Relaxed structures from a DFT study of these cases:
- HfCl4 adsorbed on a full inhibitor layer of pyrrole (bound by pyrrole → C4H4N* + ½ H2; 4.0 per nm²) on bare Cu(111)
- the reaction [C4H4N]* + HfCl4 → Cl* + [C4H4N]HfCl3* at a full inhibitor layer of pyrrole (bound by pyrrole → C4H4N* + ½ H2; 4.0 per nm²) on bare Cu(111)
- the reaction HfCl4 → HfCl3* + Cl* at a full inhibitor layer of pyrrole (bound by pyrrole → C4H4N* + ½ H2; 4.0 per nm²) on bare Cu(111)
- HfCl4 adsorbed on a full inhibitor layer of pyrrole (bound by pyrrole → C4H4N* + ½ H2; 4.0 per nm²), less one molecule per cell, on bare Cu(111)
- the reaction HfCl4 → HfCl3* + Cl* at a full inhibitor layer of pyrrole (bound by pyrrole → C4H4N* + ½ H2; 4.0 per nm²), less one molecule per cell, on bare Cu(111)

They can include metastable forms and reference structures, such as a clean host or a free molecule. Learned potentials proposed many of the starting structures, and made any amorphous part.

A slab (C24Cu108H24N6), relaxed in r2SCAN+rVV10 with the first 54 atoms held:
162
Lattice="13.0813 0 0 -6.5407 11.3288 0 0 0 25" pbc="T T F"
Cu 2.907 0 6
Cu 7.267 0 6
Cu 11.628 0 6
Cu 0.727 1.259 6
Cu 5.087 1.259 6
Cu 9.448 1.259 6
Cu -1.454 2.518 6
Cu 2.907 2.518 6
Cu 7.267 2.518 6
Cu 0.727 3.776 6
Cu 5.087 3.776 6
Cu 9.448 3.776 6
Cu -1.454 5.035 6
Cu 2.907 5.035 6
Cu 7.267 5.035 6
Cu -3.634 6.294 6
Cu 0.727 6.294 6
Cu 5.087 6.294 6
Cu -1.454 7.553 6
Cu 2.907 7.553 6
Cu 7.267 7.553 6
Cu -3.634 8.811 6
Cu 0.727 8.811 6
Cu 5.087 8.811 6
Cu -5.814 10.07 6
Cu -1.453 10.07 6
Cu 2.907 10.07 6
Cu 1.454 0 8.056
Cu 5.814 0 8.056
Cu 10.174 0 8.056
Cu -0.727 1.259 8.056
Cu 3.634 1.259 8.056
Cu 7.994 1.259 8.056
Cu 1.454 2.518 8.056
Cu 5.814 2.518 8.056
Cu 10.174 2.518 8.056
Cu -0.727 3.776 8.056
Cu 3.634 3.776 8.056
Cu 7.994 3.776 8.056
Cu -2.907 5.035 8.056
Cu 1.454 5.035 8.056
Cu 5.814 5.035 8.056
Cu -0.727 6.294 8.056
Cu 3.634 6.294 8.056
Cu 7.994 6.294 8.056
Cu -2.907 7.553 8.056
Cu 1.454 7.553 8.056
Cu 5.814 7.553 8.056
Cu -5.087 8.811 8.056
Cu -0.727 8.811 8.056
Cu 3.634 8.811 8.056
Cu -2.907 10.07 8.056
Cu 1.454 10.07 8.056
Cu 5.814 10.07 8.056
Cu 13.061 0.009 10.126
Cu 6.538 1.226 10.079
Cu 10.889 1.231 10.111
Cu 2.174 1.253 10.114
Cu 0.033 2.51 10.112
Cu 4.363 2.492 10.086
Cu 8.72 2.496 10.073
Cu 2.176 3.741 10.131
Cu 6.551 3.803 10.086
Cu 10.888 3.758 10.069
Cu 0.025 5.017 10.132
Cu 4.338 5.022 10.058
Cu 8.715 5.011 10.138
Cu -2.209 6.277 10.085
Cu 2.15 6.284 10.114
Cu 6.545 6.283 10.104
Cu -0.007 7.517 10.085
Cu 8.699 7.525 10.116
Cu 4.353 7.563 10.087
Cu -2.183 8.806 10.089
Cu 2.174 8.828 10.109
Cu 6.51 8.779 10.109
Cu -4.381 10.054 10.066
Cu -0.014 10.065 10.109
Cu -2.178 11.296 10.128
Cu 8.702 0 10.187
Cu 4.344 10.064 10.157
Cu -1.394 2.525 12.033
Cu 7.2 2.516 12.013
Cu 5.032 6.265 12.048
Cu 5.079 1.233 12.124
Cu 3.019 2.491 12.147
Cu 9.456 3.741 12.131
Cu 5.097 3.794 12.068
Cu -1.468 5.009 12.055
Cu 2.919 5.034 12.097
Cu -1.509 7.509 12.067
Cu 2.901 7.548 12.096
Cu -3.667 8.788 12.111
Cu 0.687 8.769 12.06
Cu 7.269 10.029 12.067
Cu -3.648 11.26 12.086
Cu 7.227 0.024 12.229
Cu 11.628 0.035 12.193
Cu 0.749 1.216 12.214
Cu 9.421 1.31 12.198
Cu 0.734 3.785 12.243
Cu 7.24 5.004 12.215
Cu -3.614 6.278 12.188
Cu 0.708 6.302 12.241
Cu 7.237 7.56 12.183
Cu 5.068 8.769 12.199
Cu -1.502 9.959 12.221
Cu 2.817 10.055 12.236
N 9.363 2.732 13.854
N 7.742 5.821 13.939
N -0.062 11.083 14.04
N 2.825 2.342 14.137
N 4.756 10.99 14.134
H 7.256 2.752 14.248
N 0.532 6.487 14.152
H 0.123 8.931 14.171
C -0.548 9.787 14.221
H 2.21 0.302 14.349
C 1.888 1.333 14.252
H 11.448 2.803 14.307
C 2.127 3.512 14.295
H 5.977 6.949 14.269
C 5.269 9.728 14.325
C 3.387 10.871 14.292
H 9.303 0.415 14.426
H 2.656 4.45 14.406
H 9.676 5.05 14.434
H -1.584 6.323 14.384
C 7.045 6.908 14.424
H 6.339 9.586 14.406
C 0.607 1.855 14.496
C 0.758 3.276 14.516
C 8.989 5.879 14.518
C 4.247 8.808 14.607
C 3.033 9.544 14.576
C 5.58 0.573 14.659
H 5.705 1.645 14.667
C 8.248 2.68 14.673
C 10.451 2.744 14.711
H 2.573 6.68 14.716
H -0.273 1.284 14.756
H 0.041 4.01 14.857
C -0.632 6.43 14.883
H 2.07 9.187 14.903
H 4.359 7.793 14.952
C -1.719 9.823 15.008
C 1.55 6.633 15.059
C -1.967 11.166 15.289
C 9.053 6.951 15.414
C 7.823 7.605 15.36
H -2.259 8.958 15.355
H 3.781 0.247 15.894
C 8.62 2.64 15.994
C 10.039 2.687 16.018
H 7.508 8.447 15.957
H -3.194 7.178 16.058
C -0.354 6.534 16.234
C 1.05 6.665 16.347
H 7.955 2.602 16.843
H 10.677 2.687 16.889
H -1.068 6.505 17.043
H 1.624 6.762 17.256

A slab (C24Cu108H24N6), relaxed in r2SCAN+rVV10 with the first 54 atoms held:
162
Lattice="13.0813 0 0 -6.5407 11.3288 0 0 0 25" pbc="T T F"
Cu 2.907 0 6
Cu 7.267 0 6
Cu 11.628 0 6
Cu 0.727 1.259 6
Cu 5.087 1.259 6
Cu 9.448 1.259 6
Cu -1.454 2.518 6
Cu 2.907 2.518 6
Cu 7.267 2.518 6
Cu 0.727 3.776 6
Cu 5.087 3.776 6
Cu 9.448 3.776 6
Cu -1.454 5.035 6
Cu 2.907 5.035 6
Cu 7.267 5.035 6
Cu -3.634 6.294 6
Cu 0.727 6.294 6
Cu 5.087 6.294 6
Cu -1.454 7.553 6
Cu 2.907 7.553 6
Cu 7.267 7.553 6
Cu -3.634 8.811 6
Cu 0.727 8.811 6
Cu 5.087 8.811 6
Cu -5.814 10.07 6
Cu -1.453 10.07 6
Cu 2.907 10.07 6
Cu 1.454 0 8.056
Cu 5.814 0 8.056
Cu 10.174 0 8.056
Cu -0.727 1.259 8.056
Cu 3.634 1.259 8.056
Cu 7.994 1.259 8.056
Cu 1.454 2.518 8.056
Cu 5.814 2.518 8.056
Cu 10.174 2.518 8.056
Cu -0.727 3.776 8.056
Cu 3.634 3.776 8.056
Cu 7.994 3.776 8.056
Cu -2.907 5.035 8.056
Cu 1.454 5.035 8.056
Cu 5.814 5.035 8.056
Cu -0.727 6.294 8.056
Cu 3.634 6.294 8.056
Cu 7.994 6.294 8.056
Cu -2.907 7.553 8.056
Cu 1.454 7.553 8.056
Cu 5.814 7.553 8.056
Cu -5.087 8.811 8.056
Cu -0.727 8.811 8.056
Cu 3.634 8.811 8.056
Cu -2.907 10.07 8.056
Cu 1.454 10.07 8.056
Cu 5.814 10.07 8.056
Cu 6.523 3.755 10.035
Cu 6.53 1.22 10.099
Cu 2.195 1.271 10.101
Cu -0.018 2.505 10.072
Cu 4.348 2.481 10.103
Cu 8.737 2.491 10.101
Cu 10.889 3.748 10.131
Cu 2.171 3.765 10.093
Cu 4.311 5.024 10.08
Cu 8.723 5.025 10.095
Cu -0.022 5.056 10.113
Cu -2.221 6.273 10.129
Cu 6.526 6.301 10.068
Cu 0.001 7.53 10.096
Cu 8.714 7.534 10.082
Cu 4.335 7.558 10.096
Cu -2.161 8.819 10.084
Cu 2.177 8.809 10.109
Cu 6.542 8.776 10.111
Cu 4.358 10.047 10.142
Cu -4.363 10.076 10.055
Cu -0.002 10.073 10.134
Cu -2.159 11.313 10.141
Cu 6.505 11.313 10.095
Cu 8.73 0.009 10.161
Cu 10.905 1.22 10.154
Cu 2.15 6.259 10.197
Cu 7.229 2.526 12.024
Cu 0.676 3.779 12.038
Cu 5.098 3.769 12.034
Cu 7.191 4.99 12.01
Cu -3.632 8.849 12.026
Cu 2.898 0.003 12.115
Cu 0.756 1.227 12.072
Cu -1.372 2.491 12.15
Cu 9.362 3.827 12.148
Cu 5.048 6.245 12.059
Cu -1.514 7.542 12.067
Cu 0.702 8.778 12.086
Cu -5.761 10.06 12.064
Cu 7.314 0.019 12.18
Cu 5.06 1.281 12.199
Cu 9.484 1.296 12.241
Cu 2.896 2.518 12.192
Cu -1.508 5.019 12.158
Cu 9.393 6.306 12.249
Cu 2.903 7.522 12.164
Cu 7.288 7.505 12.169
Cu 5.155 8.694 12.157
Cu -1.479 10.018 12.247
Cu 2.881 10.023 12.161
Cu 5.142 11.252 12.248
Cu 2.863 4.986 12.255
Cu 0.669 6.291 12.293
N 2.962 3.736 13.913
N 8.161 6.913 13.913
N 9.991 2.124 14.031
N 4.768 10.479 14.088
N 6.904 0.123 14.154
N 0.353 6.519 14.184
H -1.696 7.195 14.202
C 5.974 1.139 14.273
C 11.326 2.387 14.299
H 1.038 2.881 14.326
C 9.324 3.304 14.29
H 6.911 5.216 14.313
H -3.778 8.661 14.343
C 5.375 9.249 14.267
C -0.342 10.283 14.311
C 3.416 10.267 14.288
H 12.009 1.554 14.414
H 6.294 2.164 14.407
H 8.246 3.301 14.38
H 4.915 4.508 14.352
H 6.45 9.18 14.397
H 0.164 9.334 14.444
H 2.746 11.106 14.416
C 4.682 0.629 14.488
C -1.712 10.538 14.507
C 4.417 8.262 14.584
C 3.165 8.917 14.6
C 1.998 3.167 14.732
C -1.592 3.716 14.748
C 4.037 4.014 14.746
C 10.215 4.299 14.741
C 7.423 6.073 14.733
H 3.805 1.192 14.779
C -0.802 6.981 14.782
C -4.383 7.868 14.758
H 4.627 7.245 14.879
H 2.23 8.485 14.925
H -2.439 9.828 14.862
H 2.231 5.899 14.994
H -0.681 4.179 15.099
H 9.952 5.285 15.092
C 1.242 6.276 15.201
C 2.453 3.084 16.029
C 3.756 3.635 16.04
C 7.497 6.484 16.043
C 8.319 7.639 16.061
C -0.649 7.035 16.152
C 0.666 6.581 16.42
H 1.901 2.696 16.871
H 4.41 3.744 16.892
H 7.024 6.009 16.889
H -1.4 7.339 16.866
H -4.488 8.23 16.921
H 1.135 6.475 17.387

A slab (C24Cl4Cu108H24HfN6), relaxed in r2SCAN+rVV10 with the first 54 atoms held:
167
Lattice="13.0813 0 0 -6.5407 11.3288 0 0 0 27.5" pbc="T T F"
Cu 2.907 0 6
Cu 7.267 0 6
Cu 11.628 0 6
Cu 0.727 1.259 6
Cu 5.087 1.259 6
Cu 9.448 1.259 6
Cu -1.454 2.518 6
Cu 2.907 2.518 6
Cu 7.267 2.518 6
Cu 0.727 3.776 6
Cu 5.087 3.776 6
Cu 9.448 3.776 6
Cu -1.454 5.035 6
Cu 2.907 5.035 6
Cu 7.267 5.035 6
Cu -3.634 6.294 6
Cu 0.727 6.294 6
Cu 5.087 6.294 6
Cu -1.454 7.553 6
Cu 2.907 7.553 6
Cu 7.267 7.553 6
Cu -3.634 8.811 6
Cu 0.727 8.811 6
Cu 5.087 8.811 6
Cu -5.814 10.07 6
Cu -1.453 10.07 6
Cu 2.907 10.07 6
Cu 1.454 0 8.055
Cu 5.814 0 8.055
Cu 10.174 0 8.055
Cu -0.727 1.259 8.055
Cu 3.634 1.259 8.055
Cu 7.994 1.259 8.055
Cu 1.454 2.518 8.055
Cu 5.814 2.518 8.055
Cu 10.174 2.518 8.055
Cu -0.727 3.776 8.055
Cu 3.634 3.776 8.055
Cu 7.994 3.776 8.055
Cu -2.907 5.035 8.055
Cu 1.454 5.035 8.055
Cu 5.814 5.035 8.055
Cu -0.727 6.294 8.055
Cu 3.634 6.294 8.055
Cu 7.994 6.294 8.055
Cu -2.907 7.553 8.055
Cu 1.454 7.553 8.055
Cu 5.814 7.553 8.055
Cu -5.087 8.811 8.055
Cu -0.727 8.811 8.055
Cu 3.634 8.811 8.055
Cu -2.907 10.07 8.055
Cu 1.454 10.07 8.055
Cu 5.814 10.07 8.055
Cu 6.524 3.747 10.047
Cu 6.531 1.218 10.112
Cu 2.189 1.266 10.114
Cu 10.889 1.261 10.117
Cu -0.016 2.491 10.104
Cu 4.353 2.48 10.105
Cu 8.737 2.502 10.114
Cu 10.891 3.747 10.129
Cu 2.176 3.768 10.082
Cu -0.018 5.049 10.094
Cu 4.316 5.022 10.09
Cu 8.728 5.018 10.109
Cu -2.226 6.271 10.114
Cu 6.523 6.3 10.068
Cu 0.006 7.525 10.092
Cu 8.702 7.531 10.071
Cu 4.33 7.559 10.112
Cu -2.166 8.816 10.068
Cu 2.19 8.794 10.129
Cu 6.542 8.79 10.148
Cu 4.344 10.037 10.107
Cu -4.368 10.077 10.064
Cu -0.003 10.07 10.121
Cu -2.177 11.314 10.145
Cu 2.183 11.318 10.145
Cu 6.54 11.314 10.071
Cu 2.155 6.265 10.23
Cu 0.687 3.782 12.028
Cu 7.196 4.984 12.011
Cu 5.058 6.27 12.05
Cu -1.509 7.546 12.043
Cu -3.625 8.826 11.996
Cu 5.091 11.307 12.035
Cu 2.923 0.001 12.13
Cu 0.734 1.262 12.122
Cu 7.255 2.511 12.054
Cu 5.115 3.757 12.061
Cu -1.506 5.021 12.11
Cu 0.708 8.78 12.069
Cu -5.791 10.043 12.116
Cu 9.458 1.245 12.195
Cu 5.093 1.265 12.211
Cu -1.405 2.499 12.211
Cu 2.919 2.53 12.158
Cu 9.395 3.8 12.2
Cu 2.868 4.981 12.246
Cu 9.393 6.316 12.218
Cu 2.887 7.509 12.249
Cu 7.269 7.499 12.176
Cu 5.137 8.793 12.184
Cu -1.463 10.011 12.208
Cu 2.899 10.063 12.19
Cu 0.771 11.317 12.184
Cu 0.638 6.28 12.3
N 3.117 3.817 13.904
N 8.221 6.829 13.892
H -1.863 7.246 14.08
Cl -5.26 11.258 14.056
H 7.208 4.961 14.229
N 0.116 6.363 14.172
C 9.174 2.908 14.344
H 5.072 4.631 14.297
C 4.583 9.692 14.302
N 6.982 0.012 14.386
C 4.755 0.615 14.381
C 6.073 1.073 14.366
N 9.786 1.657 14.385
C 11.159 1.93 14.377
H 1.255 2.863 14.367
C -1.682 3.306 14.393
C 10.114 3.941 14.37
C 3.828 7.566 14.427
C 5.017 8.365 14.354
C 2.752 8.453 14.422
H -4.02 8.727 14.395
N 3.193 9.776 14.378
C -0.345 10.192 14.368
C -1.704 10.51 14.385
H 5.202 10.562 14.447
H 8.12 2.999 14.538
H 3.881 1.208 14.614
H 11.878 1.159 14.599
H 6.39 2.081 14.568
H -0.749 3.802 14.627
H 9.92 4.974 14.609
H 6.024 8.044 14.585
H 0.074 9.216 14.553
H -2.494 9.827 14.65
C 2.236 3.136 14.726
C 4.247 4.046 14.686
C 7.554 5.89 14.67
H 3.78 6.516 14.673
C -1.079 6.82 14.704
H 1.731 8.206 14.655
C -4.514 7.844 14.768
H 1.838 5.511 15.099
C 0.851 5.913 15.24
Hf 8.838 0.049 15.815
C 2.782 2.946 15.976
C 4.068 3.536 15.953
C 7.494 6.296 15.982
C 8.141 7.556 16.044
C -1.098 6.657 16.075
C 0.143 6.076 16.417
H -1.906 6.93 16.736
H 2.303 2.454 16.809
H 4.778 3.581 16.765
H 7.05 5.75 16.8
H 8.272 8.177 16.916
Cl 10.879 0.085 17.009
Cl 7.782 1.822 16.994
Cl 1.313 9.64 17.065
H 0.492 5.822 17.406

A slab (C24Cl4Cu108H24HfN6), relaxed in r2SCAN+rVV10 with the first 54 atoms held:
167
Lattice="13.0813 0 0 -6.5407 11.3288 0 0 0 27.5" pbc="T T F"
Cu 2.907 0 6
Cu 7.267 0 6
Cu 11.628 0 6
Cu 0.727 1.259 6
Cu 5.087 1.259 6
Cu 9.448 1.259 6
Cu -1.454 2.518 6
Cu 2.907 2.518 6
Cu 7.267 2.518 6
Cu 0.727 3.776 6
Cu 5.087 3.776 6
Cu 9.448 3.776 6
Cu -1.454 5.035 6
Cu 2.907 5.035 6
Cu 7.267 5.035 6
Cu -3.634 6.294 6
Cu 0.727 6.294 6
Cu 5.087 6.294 6
Cu -1.454 7.553 6
Cu 2.907 7.553 6
Cu 7.267 7.553 6
Cu -3.634 8.811 6
Cu 0.727 8.811 6
Cu 5.087 8.811 6
Cu -5.814 10.07 6
Cu -1.453 10.07 6
Cu 2.907 10.07 6
Cu 1.454 0 8.055
Cu 5.814 0 8.055
Cu 10.174 0 8.055
Cu -0.727 1.259 8.055
Cu 3.634 1.259 8.055
Cu 7.994 1.259 8.055
Cu 1.454 2.518 8.055
Cu 5.814 2.518 8.055
Cu 10.174 2.518 8.055
Cu -0.727 3.776 8.055
Cu 3.634 3.776 8.055
Cu 7.994 3.776 8.055
Cu -2.907 5.035 8.055
Cu 1.454 5.035 8.055
Cu 5.814 5.035 8.055
Cu -0.727 6.294 8.055
Cu 3.634 6.294 8.055
Cu 7.994 6.294 8.055
Cu -2.907 7.553 8.055
Cu 1.454 7.553 8.055
Cu 5.814 7.553 8.055
Cu -5.087 8.811 8.055
Cu -0.727 8.811 8.055
Cu 3.634 8.811 8.055
Cu -2.907 10.07 8.055
Cu 1.454 10.07 8.055
Cu 5.814 10.07 8.055
Cu 6.527 3.741 10.048
Cu 6.526 1.213 10.107
Cu 2.183 1.26 10.109
Cu 10.876 1.262 10.108
Cu -0.032 2.475 10.09
Cu 4.352 2.47 10.104
Cu 8.739 2.499 10.108
Cu 2.177 3.756 10.068
Cu -0.037 5.032 10.075
Cu 4.328 5.008 10.082
Cu 8.731 5.014 10.114
Cu -2.225 6.278 10.142
Cu 6.527 6.293 10.063
Cu -0.014 7.526 10.082
Cu 8.698 7.53 10.067
Cu 4.334 7.556 10.103
Cu -2.164 8.788 10.099
Cu 2.188 8.788 10.11
Cu 4.341 10.034 10.108
Cu -4.374 10.068 10.069
Cu -0.015 10.066 10.113
Cu -2.182 11.3 10.137
Cu 2.172 11.306 10.134
Cu 6.533 11.308 10.071
Cu 10.9 3.774 10.171
Cu 2.176 6.253 10.153
Cu 6.532 8.787 10.154
Cu 7.253 2.502 12.047
Cu 0.685 3.756 11.992
Cu 7.199 4.978 12.021
Cu 5.057 6.27 12.03
Cu -3.634 8.815 12.007
Cu 5.079 11.31 12.033
Cu 0.725 1.271 12.115
Cu 5.12 3.746 12.064
Cu 0.712 6.285 12.123
Cu 0.713 8.785 12.052
Cu 7.268 10.05 12.126
Cu -3.63 11.324 12.118
Cu 9.423 1.211 12.173
Cu 5.087 1.254 12.207
Cu -1.432 2.495 12.205
Cu 2.915 2.528 12.157
Cu 9.397 3.788 12.21
Cu 2.874 4.966 12.202
Cu -1.493 5.05 12.21
Cu 9.348 6.328 12.196
Cu -1.473 7.546 12.159
Cu 2.87 7.49 12.205
Cu 7.235 7.505 12.166
Cu 5.102 8.794 12.211
Cu -1.475 10.004 12.218
Cu 2.895 10.05 12.181
Cu 0.741 11.298 12.179
N 3.191 3.888 13.914
N -0.952 5.999 13.889
N 8.096 6.918 13.914
Cl 1.208 0.042 14.07
H 5.153 4.732 14.209
H 0.971 5.09 14.202
N 9.643 1.474 14.338
C 11.029 1.646 14.324
H 7.428 4.911 14.275
C 4.695 0.643 14.374
C 6.034 1.037 14.379
C 9.121 2.765 14.366
C -1.716 2.996 14.402
C 10.128 3.721 14.426
H -2.708 7.103 14.438
C 3.488 7.405 14.373
C 4.772 8.045 14.387
C 2.545 8.433 14.369
H -4.489 8.945 14.393
C 4.524 9.418 14.394
N 3.151 9.682 14.413
C -0.489 10.159 14.409
C -1.832 10.537 14.395
N 0.35 11.266 14.428
H 11.695 0.814 14.481
H 1.371 2.907 14.476
H 1.492 8.309 14.545
H 3.849 1.279 14.594
H 6.389 2.034 14.574
H 8.074 2.921 14.554
H -0.747 3.402 14.643
C 4.359 4.129 14.635
C 0.248 5.811 14.554
H 3.288 6.368 14.595
H 5.721 7.577 14.605
H -0.127 9.166 14.61
H -2.662 9.887 14.624
H 5.246 10.189 14.608
H 9.997 4.759 14.68
C 7.632 5.882 14.71
C -1.688 6.857 14.683
C 2.348 3.236 14.796
C 8.265 7.991 14.775
C 0.25 6.502 15.754
C -0.986 7.17 15.835
Hf 2.22 11.27 15.836
C 4.238 3.659 15.925
C 2.95 3.085 16.027
C 7.532 6.28 16.023
C 7.935 7.639 16.063
H 1.039 6.498 16.49
H -1.339 7.789 16.645
H 4.982 3.731 16.703
H 2.513 2.613 16.894
H 7.216 5.669 16.854
H 7.971 8.281 16.929
Cl 7.75 1.736 17.027
Cl 4.272 11.316 17.02
Cl 1.234 9.551 17.123

A slab (C24Cu108H24N6), relaxed in r2SCAN+rVV10 with the first 54 atoms held:
162
Lattice="13.0813 0 0 -6.5407 11.3288 0 0 0 25" pbc="T T F"
Cu 2.907 0 6
Cu 7.267 0 6
Cu 11.628 0 6
Cu 0.727 1.259 6
Cu 5.087 1.259 6
Cu 9.448 1.259 6
Cu -1.454 2.518 6
Cu 2.907 2.518 6
Cu 7.267 2.518 6
Cu 0.727 3.776 6
Cu 5.087 3.776 6
Cu 9.448 3.776 6
Cu -1.454 5.035 6
Cu 2.907 5.035 6
Cu 7.267 5.035 6
Cu -3.634 6.294 6
Cu 0.727 6.294 6
Cu 5.087 6.294 6
Cu -1.454 7.553 6
Cu 2.907 7.553 6
Cu 7.267 7.553 6
Cu -3.634 8.811 6
Cu 0.727 8.811 6
Cu 5.087 8.811 6
Cu -5.814 10.07 6
Cu -1.453 10.07 6
Cu 2.907 10.07 6
Cu 1.454 0 8.056
Cu 5.814 0 8.056
Cu 10.174 0 8.056
Cu -0.727 1.259 8.056
Cu 3.634 1.259 8.056
Cu 7.994 1.259 8.056
Cu 1.454 2.518 8.056
Cu 5.814 2.518 8.056
Cu 10.174 2.518 8.056
Cu -0.727 3.776 8.056
Cu 3.634 3.776 8.056
Cu 7.994 3.776 8.056
Cu -2.907 5.035 8.056
Cu 1.454 5.035 8.056
Cu 5.814 5.035 8.056
Cu -0.727 6.294 8.056
Cu 3.634 6.294 8.056
Cu 7.994 6.294 8.056
Cu -2.907 7.553 8.056
Cu 1.454 7.553 8.056
Cu 5.814 7.553 8.056
Cu -5.087 8.811 8.056
Cu -0.727 8.811 8.056
Cu 3.634 8.811 8.056
Cu -2.907 10.07 8.056
Cu 1.454 10.07 8.056
Cu 5.814 10.07 8.056
Cu 6.531 3.761 10.043
Cu 6.537 1.223 10.113
Cu 2.203 1.264 10.132
Cu 10.875 1.26 10.117
Cu -0.036 2.484 10.085
Cu 4.345 2.495 10.098
Cu 8.736 2.498 10.105
Cu 2.175 3.761 10.085
Cu -0.039 5.021 10.082
Cu 4.331 5.035 10.09
Cu 8.72 4.998 10.084
Cu -2.194 6.27 10.091
Cu 2.189 6.268 10.131
Cu 6.53 6.314 10.094
Cu -0.015 7.538 10.071
Cu 8.691 7.549 10.079
Cu 4.334 7.567 10.138
Cu -2.177 8.771 10.11
Cu 2.196 8.8 10.111
Cu 6.53 8.788 10.132
Cu -4.348 10.071 10.085
Cu -0.005 10.063 10.117
Cu 4.346 10.06 10.107
Cu -2.171 11.307 10.135
Cu 6.538 11.315 10.057
Cu 10.892 3.766 10.216
Cu 2.157 11.307 10.172
Cu 7.244 2.54 12.037
Cu 0.661 3.751 12.018
Cu 5.125 3.795 12.035
Cu 7.221 5.027 12.046
Cu 9.382 6.287 12.035
Cu 0.738 8.752 12.049
Cu 11.689 0.004 12.051
Cu 0.75 1.239 12.099
Cu 0.719 6.248 12.056
Cu 5.068 6.29 12.1
Cu -3.659 8.802 12.081
Cu -1.489 9.954 12.148
Cu -5.786 10.103 12.082
Cu 9.41 1.221 12.168
Cu 5.064 1.314 12.152
Cu 2.895 2.519 12.22
Cu 9.37 3.816 12.243
Cu 2.875 4.96 12.216
Cu -1.465 7.49 12.162
Cu 2.863 7.451 12.232
Cu 7.27 7.542 12.236
Cu 5.126 8.818 12.185
Cu 2.926 10.078 12.19
Cu -3.626 11.32 12.189
Cu -1.42 2.491 12.252
Cu -1.519 5.037 12.278
Cu 0.683 11.295 12.26
N 3.011 3.805 13.92
N -1.315 6.314 13.896
N 9.577 1.571 14.112
N 7.545 7.426 14.145
N 3.214 9.593 14.094
N -0.181 11.24 14.082
H 0.703 5.657 14.228
C 2.369 8.524 14.247
C 5.555 1.019 14.271
C 10.926 1.758 14.33
C 8.999 2.807 14.298
H 5.04 4.408 14.316
H 1.301 8.676 14.332
C 4.487 9.096 14.309
C -1.011 10.15 14.253
H 11.578 0.9 14.438
H 5.99 1.994 14.431
H 7.923 2.893 14.385
H 1.015 3.181 14.377
H -3.238 7.128 14.428
H -0.611 9.158 14.415
H 7.375 5.317 14.453
H 5.317 9.772 14.47
C 4.226 0.642 14.562
C 11.207 3.101 14.637
C 9.958 3.781 14.615
C -0.13 6.235 14.612
C 3.085 7.346 14.56
C 4.445 7.725 14.619
H -5.334 9.491 14.64
C -2.33 10.558 14.551
C 4.103 4.062 14.739
C -2.212 6.97 14.727
C 1.98 3.455 14.78
H 3.43 1.303 14.876
H 9.773 4.791 14.942
C 7.511 6.288 14.915
H 2.68 6.397 14.877
H 5.273 7.112 14.944
H -3.134 9.903 14.853
H -0.943 3.519 14.984
C 7.713 8.475 15.013
C -0.277 6.813 15.856
C -1.609 7.282 15.927
C 2.407 3.491 16.088
C 3.768 3.887 16.061
C 7.655 6.607 16.253
C 7.785 8.014 16.316
H 0.475 6.86 16.629
H -2.086 7.777 16.759
H 4.42 4.036 16.908
H 1.813 3.261 16.96
H 7.665 5.913 17.08
H 7.904 8.617 17.203
